Relaxed structures from a DFT study of La on Pt's site at the coherent twin boundary on (111) in Pt (Fm-3m)

They can include metastable forms and reference structures, such as a clean host or a free molecule. Learned potentials proposed many of the starting structures, and made any amorphous part.

A guest at one site (LaPt191), relaxed in r2SCAN:
192
Lattice="8.3613 -4.8274 0 0 9.6548 0 0 0 36.4897" pbc="T T T"
Pt 5.589 -3.227 2.255
Pt 1.431 -0.826 2.324
Pt 4.195 -0.817 2.264
Pt 6.971 -0.786 2.264
Pt 2.773 1.601 2.255
Pt 5.556 1.603 2.264
Pt 0 1.652 2.324
Pt 1.39 4.041 2.264
Pt 4.166 4.011 2.264
Pt 6.931 4.001 2.324
Pt 2.805 6.43 2.264
Pt 0 6.453 2.255
Pt 5.595 -1.612 4.54
Pt 4.168 0.788 4.54
Pt 6.96 0.824 4.54
Pt 2.767 3.215 4.54
Pt 4.194 5.616 4.54
Pt 1.401 5.651 4.54
Pt 6.969 -4.023 4.564
Pt 2.83 -1.634 4.584
Pt 1.393 0.804 4.564
Pt 5.531 3.194 4.584
Pt 0 3.268 4.584
Pt 0 8.047 4.564
Pt 4.204 -2.427 6.827
Pt 6.975 -2.409 6.822
Pt 0 0 6.827
Pt 2.788 -0.009 6.822
Pt 5.574 0 6.813
Pt 1.386 2.419 6.822
Pt 4.158 2.401 6.827
Pt 6.96 2.418 6.822
Pt 2.787 4.827 6.813
Pt 5.574 4.819 6.822
Pt 0 4.854 6.827
Pt 1.402 7.245 6.822
Pt 5.571 -3.216 9.113
Pt 1.393 -0.804 9.118
Pt 4.18 -0.803 9.115
Pt 6.966 -0.806 9.115
Pt 0 1.609 9.118
Pt 2.79 1.611 9.113
Pt 5.576 1.609 9.115
Pt 1.395 4.022 9.115
Pt 4.181 4.024 9.115
Pt 6.968 4.023 9.118
Pt 0 6.433 9.113
Pt 2.786 6.436 9.115
Pt 4.179 -2.413 11.409
Pt 6.967 -2.415 11.407
Pt 0 0 11.41
Pt 2.787 0.001 11.407
Pt 5.574 0 11.409
Pt 1.395 2.413 11.407
Pt 4.183 2.415 11.409
Pt 6.969 2.413 11.407
Pt 0 4.825 11.409
Pt 2.787 4.827 11.409
Pt 5.574 4.829 11.407
Pt 1.392 7.24 11.407
Pt 6.968 -4.023 13.672
Pt 2.787 -1.609 13.672
Pt 5.574 -1.609 13.672
Pt 1.394 0.805 13.672
Pt 4.181 0.804 13.672
Pt 6.968 0.805 13.672
Pt 0 3.218 13.672
Pt 2.787 3.218 13.672
Pt 5.574 3.218 13.672
Pt 1.394 5.632 13.672
Pt 4.181 5.632 13.672
Pt 0 8.045 13.672
Pt 5.574 -3.218 15.939
Pt 1.394 -0.805 15.939
Pt 4.181 -0.805 15.939
Pt 6.968 -0.805 15.939
Pt 0 1.609 15.939
Pt 2.787 1.609 15.939
Pt 5.574 1.609 15.939
Pt 1.394 4.023 15.939
Pt 4.181 4.023 15.939
Pt 6.968 4.023 15.939
Pt 0 6.436 15.939
Pt 2.787 6.436 15.939
Pt 4.181 -2.414 18.208
Pt 6.968 -2.414 18.208
Pt 0 0 18.208
Pt 2.787 0 18.208
Pt 5.574 0 18.208
Pt 1.393 2.413 18.208
Pt 4.181 2.414 18.208
Pt 6.968 2.414 18.208
Pt 0 4.827 18.208
Pt 2.787 4.827 18.208
Pt 5.574 4.827 18.208
Pt 1.393 7.241 18.208
Pt 6.968 -4.023 20.477
Pt 2.787 -1.609 20.477
Pt 5.574 -1.609 20.476
Pt 1.394 0.805 20.477
Pt 4.181 0.805 20.476
Pt 6.968 0.805 20.476
Pt 0 3.218 20.477
Pt 2.787 3.218 20.476
Pt 5.574 3.218 20.477
Pt 1.394 5.632 20.476
Pt 4.181 5.632 20.476
Pt 0 8.045 20.477
Pt 5.574 -3.218 22.744
Pt 1.394 -0.805 22.744
Pt 4.181 -0.804 22.744
Pt 6.968 -0.805 22.744
Pt 0 1.609 22.744
Pt 2.787 1.609 22.744
Pt 5.574 1.609 22.744
Pt 1.394 4.023 22.744
Pt 4.181 4.023 22.744
Pt 6.968 4.023 22.744
Pt 0 6.437 22.744
Pt 2.787 6.436 22.744
Pt 4.183 -2.415 25.007
Pt 6.969 -2.413 25.008
Pt 0 0 25.005
Pt 2.787 -0.001 25.008
Pt 5.574 0 25.007
Pt 1.392 2.414 25.008
Pt 4.179 2.413 25.007
Pt 6.967 2.415 25.008
Pt 0 4.83 25.007
Pt 2.787 4.827 25.007
Pt 5.574 4.826 25.008
Pt 1.395 7.242 25.008
Pt 6.968 -4.023 27.298
Pt 2.79 -1.611 27.303
Pt 5.576 -1.609 27.301
Pt 1.393 0.804 27.298
Pt 4.18 0.803 27.301
Pt 6.966 0.806 27.301
Pt 0 3.222 27.303
Pt 2.786 3.219 27.301
Pt 5.571 3.216 27.303
Pt 1.395 5.633 27.301
Pt 4.181 5.63 27.301
Pt 0 8.046 27.298
Pt 4.158 -2.401 29.589
Pt 6.96 -2.418 29.594
Pt 0 0 29.589
Pt 2.788 0.009 29.594
Pt 5.574 0 29.603
Pt 1.402 2.41 29.594
Pt 4.204 2.427 29.589
Pt 6.975 2.409 29.594
Pt 0 4.801 29.589
Pt 2.787 4.827 29.603
Pt 5.574 4.836 29.594
Pt 1.386 7.236 29.594
Pt 5.531 -3.194 31.832
Pt 2.83 1.634 31.832
Pt 0 6.387 31.832
Pt 1.393 -0.804 31.852
Pt 4.168 -0.788 31.875
Pt 6.96 -0.824 31.875
Pt 0 1.608 31.852
Pt 5.595 1.612 31.875
Pt 1.401 4.003 31.875
Pt 4.194 4.039 31.875
Pt 6.969 4.023 31.852
Pt 2.767 6.44 31.875
Pt 6.931 -4.001 34.091
Pt 1.431 0.826 34.091
Pt 0 8.003 34.091
Pt 2.773 -1.601 34.161
Pt 5.556 -1.603 34.151
Pt 4.195 0.817 34.151
Pt 6.971 0.786 34.151
Pt 0 3.202 34.161
Pt 2.805 3.225 34.151
Pt 5.589 3.227 34.161
Pt 1.39 5.613 34.151
Pt 4.166 5.644 34.151
Pt 4.181 -2.414 36.453
Pt 6.938 -2.362 36.453
La 0 0 36.453
Pt 2.847 0 36.453
Pt 5.574 0 36.453
Pt 4.181 2.414 36.453
Pt 6.938 2.362 36.453
Pt 1.424 2.466 36.453
Pt 0 4.827 36.453
Pt 2.787 4.827 36.453
Pt 5.514 4.827 36.453
Pt 1.424 7.189 36.453
